Relaxed structures from a DFT study of these cases:
- cleavage on the (110) plane of IrAl (Pm-3m)
- the (110) surface of IrAl (Pm-3m); cut between atomic planes 2.12 Å apart, with Ir and Al outermost on both sides

They can include metastable forms, forms that only their symmetry keeps from distorting, and reference structures, such as a clean host or a free molecule. Many lattices were held, and may come from another functional. Learned potentials proposed many of the starting structures, and made any amorphous part.

A slab (8 Al and 8 Ir atoms), relaxed in r2SCAN with the first 4 atoms held:
16
Lattice="2.9912 0 0 0 4.2302 0 0 0 27.3" pbc="T T F"
Ir 2.991 0 12.595
Al 1.495 2.115 12.595
Al 1.495 0 14.71
Ir 2.991 2.115 14.71
Al 1.495 0 6.129
Ir 2.991 2.115 6.349
Al 1.495 2.115 8.327
Ir 2.991 0 8.427
Al 1.495 0 10.463
Ir 2.991 2.115 10.505
Ir 2.991 0 16.8
Al 1.495 2.115 16.843
Ir 2.991 2.115 18.878
Al 1.495 0 18.979
Ir 2.991 0 20.957
Al 1.495 2.115 21.176
